Relaxed structures from a DFT study of these cases:
- a (001) superlattice of rock-salt SrO and BaO; 1 and 1 cation planes in turn, stress-free
- rock-salt BaO; stress-free

They can include metastable forms, forms that only their symmetry keeps from distorting, and reference structures, such as a clean host or a free molecule. Many lattices were held, and may come from another functional. Learned potentials proposed many of the starting structures, and made any amorphous part.

A crystal, started in the rock salt structure (BaSrO2), relaxed in PBEsol with the lattice free:
{"group": "P4mm", "cell": {"a": 3.75, "c": 5.391}, "sites": [["Ba", "1a", 0, 0, 0.5149], ["O", "1a", 0, 0, 0.0226], ["O", "1b", 0.5, 0.5, 0.5498], ["Sr", "1b", 0.5, 0.5, 0.009]]}

A crystal, started in the rock salt structure (BaSrO2), relaxed in r2SCAN+rVV10 with the lattice free:
{"group": "P4/mmm", "cell": {"a": 3.785, "c": 5.349}, "sites": [["Ba", "1b", 0, 0, 0.5], ["O", "1a", 0, 0, 0], ["O", "1d", 0.5, 0.5, 0.5], ["Sr", "1c", 0.5, 0.5, 0]]}

A crystal, started in the rock salt structure (BaSrO2), relaxed in LDA with the lattice free:
{"group": "P4mm", "cell": {"a": 3.705, "c": 5.354}, "sites": [["Ba", "1a", 0, 0, 0.513], ["O", "1a", 0, 0, 0.0216], ["O", "1b", 0.5, 0.5, 0.5536], ["Sr", "1b", 0.5, 0.5, 0.008]]}
